Relaxed point defects in Si5O4Se6 (P42/m)

Each is one defect in a periodic cell, named by the atoms that it adds and removes. Nearby atoms may have rearranged, and its site needn't be the most stable one. Unless it was free, the lattice is the bulk crystal's, which may come from another functional.

One Se vacancy (O16Se23Si20, charge -2), loosely relaxed in r2SCAN:
59
Lattice="0 12.9874 -8.8713 12.9874 0 -8.8713 -12.9874 0 -8.8713" pbc="T T T"
O -0.612 11.738 -25.295
Si 0.006 12.982 -24.451
O 1.154 12.372 -23.476
Se 3.726 10.944 -22.155
Se -3.368 11.608 -22.153
Si 2.106 12.529 -22.181
Si 5.004 12.836 -22.193
O 1.164 12.452 -20.875
Se -6.498 12.986 -20.466
Se 6.491 12.985 -20.462
O -0.757 11.907 -19.108
Se -0.003 6.497 -19.006
Se -1.422 3.113 -17.922
Se 1.418 9.871 -17.9
Si 0.544 2.114 -17.828
Si -0.548 10.874 -17.823
Se 2.122 3.638 -17.731
Se -2.128 9.353 -17.726
Si 0.076 5.034 -17.162
Si -0.089 7.951 -17.156
O 0.657 1.079 -16.53
O -0.664 11.923 -16.537
O -1.196 0.598 -14.681
O 1.187 12.395 -14.68
Si -2.125 0.529 -13.365
Se 3.373 1.439 -13.358
Se -3.772 2.083 -13.395
Se 3.77 10.905 -13.406
Se -3.374 11.55 -13.358
Si 2.121 12.458 -13.368
Si -5.024 0.176 -13.337
Si 5.019 12.813 -13.341
O -1.164 0.72 -12.08
O 1.166 12.259 -12.079
Si -0.051 0.045 -11.106
Si 0.053 12.934 -11.106
Se 0.001 6.497 -10.627
O 0.568 1.233 -10.188
O -0.57 11.747 -10.191
Si 0.468 2.16 -8.876
Se -1.438 3.41 -8.865
Se 2.052 3.778 -8.902
Si 0.152 5.037 -8.877
Si -0.151 7.951 -8.873
Se -2.051 9.21 -8.896
Se 1.438 9.579 -8.852
Si -0.469 10.828 -8.873
O 0.61 1.26 -7.549
Se 0.001 6.492 -7.124
Si -0.013 0.015 -6.709
Se -6.493 0.002 -6.176
Se 6.494 0.003 -6.212
O -1.161 0.624 -5.735
Si -5.005 0.152 -4.447
Si -2.108 0.46 -4.437
Se 3.362 1.381 -4.415
Se -3.728 2.045 -4.398
O -1.159 0.53 -3.134
O 0.759 1.068 -1.36

One Se vacancy (O16Se23Si20, charge -1, atomic moments summing to 0.5 μB), loosely relaxed in r2SCAN:
59
Lattice="0 12.9874 -8.8713 12.9874 0 -8.8713 -12.9874 0 -8.8713" pbc="T T T"
O -0.503 11.778 -25.269
O 1.256 12.599 -23.527
Se 3.709 10.985 -22.187
Se -3.458 11.475 -22.198
Si 2.144 12.618 -22.177
Si 5.016 12.862 -22.125
O 1.155 12.445 -20.913
Se 6.493 12.986 -20.39
Se 0.001 6.494 -19.86
Si -0.045 12.88 -19.923
O -0.54 11.64 -19.041
Se -1.682 3.397 -17.983
Se 1.68 9.593 -17.97
Si -0.164 5.311 -17.852
Si 0.254 2.324 -17.751
Si 0.164 7.678 -17.85
Si -0.256 10.663 -17.747
Se 1.76 3.97 -17.555
Se -1.764 9.019 -17.547
O 0.356 1.305 -16.469
O -0.362 11.692 -16.473
Si -0.024 0.07 -15.532
Si 0.019 12.925 -15.534
O -1.224 0.495 -14.544
O 1.219 12.498 -14.546
Si -5.036 0.126 -13.299
Si -2.191 0.37 -13.262
Se -3.746 2.008 -13.272
Se 3.744 10.984 -13.281
Si 2.186 12.619 -13.264
Si 5.032 12.869 -13.3
Se 3.425 1.506 -13.189
Se -3.427 11.483 -13.199
O -1.285 0.445 -11.928
O 1.281 12.535 -11.93
Se -6.495 0 -11.556
Se 0.002 6.497 -10.642
O 0.486 1.114 -10.133
O -0.487 11.864 -10.133
Si 0.39 2.112 -8.868
Se -1.483 3.403 -8.912
Se 2 3.705 -8.922
Si 0.128 5.016 -8.908
Si -0.125 7.969 -8.899
Se -1.999 9.278 -8.909
Se 1.484 9.585 -8.89
Si -0.391 10.874 -8.861
O 0.5 1.218 -7.527
Se 0.001 6.485 -7.167
Se 6.493 0.002 -6.173
Se -6.496 0.01 -6.118
O -1.26 0.397 -5.786
Se 3.449 1.517 -4.45
Si -5.02 0.127 -4.383
Si -2.148 0.37 -4.435
Se -3.714 2.003 -4.438
O -1.159 0.533 -3.17
Si 0.041 0.099 -2.18
O 0.535 1.337 -1.295
